Relaxed structures: F-43m CdSe(110) on Fm-3m SnTe(110)

1 cell of CdSe(110) on 1 of SnTe(110), with [1-10] along [1-10]; the film is strained by +3.7% and +3.7% in the plane and −3.3% along its normal. The learned potential PET-MAD placed the film on the substrate, for up to three pairs of terminations. DFT then relaxed up to 6 Å on each side of the interface, with the rest of the substrate held and the rest of the film rigid, and the same atoms of each slab alone.

The interface (11 Cd, 11 Se, 10 Sn and 10 Te atoms), relaxed in r2SCAN+rVV10:
42
Lattice="4.4811 0 0 0 6.3372 0 0 0 57.6" pbc="T T F"
Sn 2.24 3.332 7.147
Te 2.237 6.263 7.051
Sn 0.003 6.334 9.084
Te 4.478 3.12 9.158
Te 2.24 0 11.536
Sn 2.24 3.169 11.536
Sn 0 0 13.776
Te 0 3.169 13.776
Te 2.24 0 16.017
Sn 2.24 3.169 16.017
Sn 0 0 18.257
Te 0 3.169 18.257
Te 2.24 0 20.498
Sn 2.24 3.169 20.498
Te 4.473 3.181 22.719
Sn 0.055 6.259 22.671
Te 2.244 0 25.002
Sn 2.277 3.092 25.064
Sn 0.106 6.234 27.12
Te 0.006 3.239 27.178
Se 2.044 0.498 29.492
Cd 4.282 1.999 29.798
Cd 2.011 5.241 31.59
Se 4.253 3.762 31.719
Se 2.008 0.552 33.712
Cd 4.248 2.034 33.771
Se 4.245 3.735 35.815
Cd 2.004 5.242 35.815
Se 2.004 0.566 37.904
Cd 4.245 2.073 37.904
Se 4.245 3.735 39.993
Cd 2.004 5.242 39.994
Se 2.004 0.566 42.083
Cd 4.245 2.073 42.083
Se 4.245 3.735 44.172
Cd 2.004 5.242 44.172
Cd 4.25 2.039 46.21
Se 2.007 0.529 46.286
Se 4.252 3.702 48.327
Cd 2.014 5.203 48.439
Cd 4.254 1.591 49.879
Se 2.013 0.427 50.557

The strained slab of F-43m CdSe(110) alone (11 Cd and 11 Se atoms), relaxed in r2SCAN+rVV10:
22
Lattice="4.4811 0 0 0 6.3372 0 0 0 34.56" pbc="T T F"
Se 1.998 0.421 6.719
Cd 4.239 1.58 7.398
Cd 1.999 5.193 8.833
Se 4.237 3.696 8.947
Se 1.994 0.52 10.984
Cd 4.237 2.031 11.06
Se 4.231 3.727 13.099
Cd 1.99 5.234 13.099
Se 1.99 0.558 15.188
Cd 4.231 2.065 15.188
Se 4.231 3.727 17.277
Cd 1.99 5.234 17.278
Se 1.99 0.558 19.367
Cd 4.231 2.065 19.367
Se 4.231 3.727 21.456
Cd 1.99 5.234 21.456
Cd 4.236 2.031 23.494
Se 1.994 0.521 23.57
Se 4.238 3.694 25.61
Cd 2 5.195 25.723
Cd 4.24 1.583 27.163
Se 1.999 0.419 27.841
